Relaxed structures from a DFT study of one Cu atom on free-standing pristine monolayer 1H-MoS2, at 2% biaxial tension

They can include metastable forms and reference structures, such as a clean host or a free molecule. Learned potentials proposed many of the starting structures, and made any amorphous part.

A slab (CuMo27S54, net moment 1 μB), relaxed in r2SCAN+rVV10:
82
Lattice="14.5613 8.407 0 -14.5613 8.407 0 0 0 17" pbc="T T F"
S -1.619 0.943 6.442
S 1.625 0.939 6.417
S -6.478 3.739 6.409
S -3.244 3.735 6.413
S 0.006 3.735 6.413
S 3.24 3.738 6.409
S 6.476 3.739 6.407
S -11.324 6.545 6.413
S -8.091 6.539 6.403
S -4.855 6.539 6.403
S -1.619 6.533 6.407
S 1.617 6.539 6.403
S 4.853 6.539 6.403
S 8.086 6.545 6.413
S 11.317 6.535 6.442
S -9.704 9.344 6.409
S -6.473 9.341 6.403
S -3.236 9.336 6.409
S -0.002 9.336 6.409
S 3.235 9.341 6.403
S 6.466 9.344 6.409
S 9.698 9.346 6.417
S -4.85 12.138 6.413
S -1.619 12.134 6.417
S 1.612 12.138 6.413
S 4.848 12.146 6.407
S 0.006 14.941 6.442
Mo -8.094 4.674 7.941
Mo -4.86 4.678 7.942
Mo -1.619 4.669 7.946
Mo 1.622 4.678 7.942
Mo 4.856 4.674 7.941
Mo 8.09 4.672 7.946
Mo -9.7 7.474 7.942
Mo -6.473 7.473 7.938
Mo -3.238 7.468 7.941
Mo 0 7.468 7.941
Mo 3.235 7.473 7.938
Mo 6.462 7.474 7.943
Mo 12.942 7.473 7.943
Mo -8.086 10.276 7.941
Mo -4.859 10.267 7.942
Mo 1.62 10.267 7.942
Mo 4.848 10.276 7.941
Mo 3.233 13.078 7.946
Mo 0.027 1.88 7.959
Mo 3.244 1.873 7.95
Mo -12.92 7.492 7.959
Mo 9.682 7.492 7.959
Mo -1.619 10.265 7.95
Mo 8.08 10.28 7.951
Mo 11.296 10.287 7.959
Mo -3.233 13.047 7.959
Mo -0.005 13.047 7.959
S 1.638 0.947 9.492
S -1.619 1.001 9.512
S -6.481 3.747 9.478
S 3.243 3.747 9.478
S 6.471 3.737 9.476
S -3.249 3.754 9.481
S 0.011 3.754 9.481
S -11.306 6.541 9.481
S -8.087 6.54 9.476
S -4.857 6.542 9.476
S -1.619 6.538 9.476
S 1.619 6.542 9.476
S 4.849 6.539 9.476
S 8.068 6.541 9.482
S 11.267 6.506 9.512
S -9.696 9.342 9.478
S -6.474 9.337 9.476
S -3.242 9.329 9.478
S 0.004 9.329 9.478
S 3.236 9.337 9.476
S 6.458 9.342 9.478
S 9.685 9.354 9.492
S -4.863 12.124 9.481
S -1.619 12.119 9.492
S 1.626 12.124 9.481
S 4.852 12.144 9.476
S 0.057 14.912 9.512
Cu 12.942 7.473 10.597

A slab (CuMo27S54, net moment 1 μB), relaxed in r2SCAN+rVV10:
82
Lattice="14.5613 8.407 0 -14.5613 8.407 0 0 0 17" pbc="T T F"
S -6.483 3.744 6.439
S 6.48 3.744 6.439
S -8.102 6.547 6.442
S -4.861 6.54 6.435
S -1.619 6.527 6.443
S 1.617 6.527 6.443
S 4.859 6.54 6.435
S 8.099 6.547 6.443
S -6.468 9.346 6.435
S -3.237 9.335 6.435
S -0.001 9.327 6.439
S 3.235 9.335 6.435
S 6.465 9.346 6.435
S -4.843 12.148 6.443
S 4.841 12.148 6.444
S -1.62 0.937 6.513
S 1.618 0.937 6.513
S -3.248 3.738 6.452
S -0.001 3.714 6.473
S 3.245 3.738 6.452
S -11.344 6.55 6.475
S 11.342 6.55 6.475
S -9.702 9.347 6.452
S 9.7 9.347 6.452
S -1.614 12.134 6.451
S 1.612 12.134 6.451
S -0.001 14.941 6.515
Mo -3.276 1.89 8.001
Mo -0.001 1.887 8.038
Mo 3.274 1.89 8.001
Mo -8.098 4.676 7.975
Mo -4.868 4.682 7.976
Mo -1.624 4.671 7.99
Mo 1.621 4.671 7.99
Mo 4.866 4.682 7.976
Mo 8.096 4.676 7.975
Mo -12.929 7.466 8.037
Mo -9.704 7.478 7.99
Mo -6.474 7.477 7.971
Mo -3.241 7.469 7.971
Mo -0.001 7.464 7.975
Mo 3.239 7.469 7.971
Mo 6.472 7.477 7.971
Mo 9.702 7.477 7.99
Mo 12.927 7.467 8.037
Mo -8.076 10.283 7.976
Mo -4.851 10.274 7.971
Mo -1.621 10.258 7.976
Mo 1.619 10.258 7.976
Mo 4.848 10.274 7.971
Mo 8.074 10.282 7.976
Mo -0.001 13.029 8.001
Mo -3.232 13.071 7.99
Mo 3.229 13.071 7.99
S -6.485 3.746 9.509
S 6.483 3.746 9.51
S -3.264 3.766 9.52
S -0.001 3.764 9.542
S 3.262 3.766 9.52
S -11.301 6.525 9.539
S -8.085 6.542 9.513
S -4.862 6.546 9.507
S -1.623 6.544 9.512
S 1.621 6.544 9.512
S 4.86 6.546 9.508
S 8.082 6.541 9.513
S 11.299 6.525 9.54
S -9.67 9.348 9.521
S -6.462 9.344 9.507
S -3.242 9.331 9.507
S -0.001 9.324 9.51
S 3.24 9.331 9.507
S 6.459 9.344 9.507
S 9.668 9.348 9.521
S -4.856 12.136 9.512
S -1.629 12.105 9.522
S 1.627 12.105 9.522
S 4.853 12.136 9.512
S -1.69 0.978 9.583
S 1.687 0.978 9.583
S -0.001 14.86 9.581
Cu -0.001 16.81 10.565

A slab (CuMo27S54, net moment 1 μB), relaxed in r2SCAN+rVV10:
82
Lattice="14.5613 8.407 0 -14.5613 8.407 0 0 0 17" pbc="T T F"
S -6.457 3.728 6.408
S -3.226 3.729 6.415
S 0.018 3.734 6.441
S 3.262 3.729 6.417
S -8.075 6.53 6.406
S -4.84 6.529 6.408
S -1.606 6.527 6.412
S 1.643 6.526 6.413
S 4.877 6.529 6.409
S 8.113 6.53 6.407
S -12.917 9.325 6.441
S -9.686 9.336 6.413
S -6.453 9.33 6.403
S -3.218 9.33 6.402
S 0.019 9.324 6.406
S 3.254 9.329 6.403
S 6.49 9.33 6.403
S 9.724 9.336 6.412
S 12.954 9.325 6.442
S -8.067 12.135 6.409
S -4.835 12.132 6.403
S -1.599 12.127 6.408
S 1.636 12.127 6.408
S 4.872 12.132 6.402
S -3.212 14.929 6.412
S 0.018 14.925 6.415
S 3.25 14.929 6.412
Mo 0.02 1.857 7.942
Mo -4.844 4.664 7.949
Mo -9.69 7.462 7.945
Mo -6.456 7.464 7.94
Mo -3.222 7.468 7.941
Mo 0.019 7.46 7.945
Mo 3.259 7.468 7.942
Mo 6.493 7.465 7.94
Mo 9.728 7.463 7.945
Mo -8.063 10.264 7.942
Mo -4.835 10.264 7.938
Mo -1.601 10.259 7.94
Mo 1.638 10.26 7.94
Mo 4.872 10.264 7.938
Mo 8.099 10.265 7.941
Mo -6.449 13.067 7.94
Mo -3.221 13.058 7.941
Mo 0.019 13.056 7.949
Mo 3.258 13.058 7.941
Mo 6.486 13.067 7.94
Mo -3.242 1.876 7.958
Mo -1.629 4.671 7.958
Mo 1.665 4.671 7.959
Mo 4.88 4.664 7.951
Mo -11.283 10.282 7.959
Mo -1.595 15.838 7.959
Mo 1.632 15.837 7.958
S -3.239 3.738 9.491
S 3.275 3.737 9.492
S 0.017 3.793 9.512
S -8.071 6.527 9.475
S -4.842 6.537 9.477
S -1.612 6.544 9.48
S 1.648 6.545 9.481
S 4.88 6.538 9.478
S 8.109 6.528 9.475
S -12.867 9.295 9.512
S -9.668 9.331 9.481
S -6.449 9.33 9.475
S -3.22 9.332 9.475
S 0.018 9.329 9.475
S 3.257 9.333 9.475
S 6.486 9.331 9.475
S 9.705 9.332 9.48
S 12.907 9.299 9.511
S -8.058 12.133 9.478
S -4.836 12.128 9.475
S -1.605 12.12 9.477
S 1.642 12.121 9.477
S 4.874 12.128 9.475
S 8.095 12.133 9.477
S -3.225 14.915 9.48
S 0.019 14.909 9.491
S 3.263 14.915 9.48
Cu 0.025 1.861 10.598

A slab (CuMo27S54, net moment 1 μB), relaxed in r2SCAN+rVV10:
82
Lattice="14.5613 8.407 0 -14.5613 8.407 0 0 0 17" pbc="T T F"
Cu -1.622 2.803 6.437
S -3.313 3.781 7.413
S 0.075 3.777 7.411
S 12.945 9.254 7.411
S 3.274 3.746 7.477
S -8.105 6.547 7.488
S 4.867 6.546 7.488
S 8.087 6.532 7.485
S -4.883 6.567 7.475
S -1.618 6.568 7.458
S 1.642 6.569 7.477
S -12.92 9.326 7.456
S -9.702 9.342 7.485
S -3.243 9.346 7.486
S 0.004 9.345 7.485
S 3.243 9.35 7.491
S 6.463 9.344 7.486
S 9.681 9.325 7.458
S -6.479 9.351 7.491
S -8.081 12.146 7.491
S -4.859 12.132 7.491
S -1.618 12.128 7.488
S 1.62 12.133 7.491
S 4.841 12.145 7.491
S 8.05 12.154 7.475
S -3.251 14.908 7.477
S 0.01 14.907 7.477
S 3.237 14.939 7.485
Mo 0.015 1.859 8.957
Mo 3.237 1.872 9.007
Mo -4.896 4.694 8.996
Mo -1.617 4.687 8.958
Mo 1.655 4.694 8.996
Mo 4.869 4.677 9.022
Mo -9.716 7.477 9.023
Mo -6.486 7.483 9.022
Mo -3.246 7.472 9.007
Mo 0.005 7.475 9.007
Mo 3.248 7.483 9.022
Mo 6.479 7.477 9.023
Mo 9.708 7.466 9.007
Mo -8.093 10.281 9.027
Mo -4.858 10.272 9.027
Mo -1.618 10.266 9.023
Mo 1.62 10.272 9.027
Mo 4.854 10.28 9.027
Mo 8.085 10.283 9.007
Mo 11.311 10.265 8.958
Mo -6.468 13.077 9.027
Mo -3.239 13.061 9.022
Mo 0.002 13.06 9.022
Mo 3.229 13.076 9.027
Mo 6.455 13.084 9.022
Mo -1.62 15.835 8.996
Mo 1.614 15.875 9.007
S -1.617 0.932 10.482
S 1.597 0.945 10.523
S -6.478 3.745 10.546
S -3.24 3.738 10.48
S 0.001 3.735 10.482
S 3.241 3.745 10.545
S -4.865 6.539 10.546
S -1.618 6.517 10.522
S 1.625 6.541 10.546
S 9.726 9.351 10.521
S -3.235 14.937 10.546
S -0.005 14.936 10.545
S 6.474 3.741 10.563
S -11.337 6.545 10.555
S -8.102 6.546 10.559
S 4.864 6.544 10.558
S 8.1 6.545 10.555
S -9.72 9.347 10.555
S -6.478 9.344 10.563
S -3.239 9.328 10.554
S 0 9.328 10.555
S 3.242 9.344 10.562
S 6.481 9.349 10.554
S -4.854 12.136 10.563
S -1.618 12.131 10.558
S 1.615 12.138 10.563
S 4.847 12.147 10.563
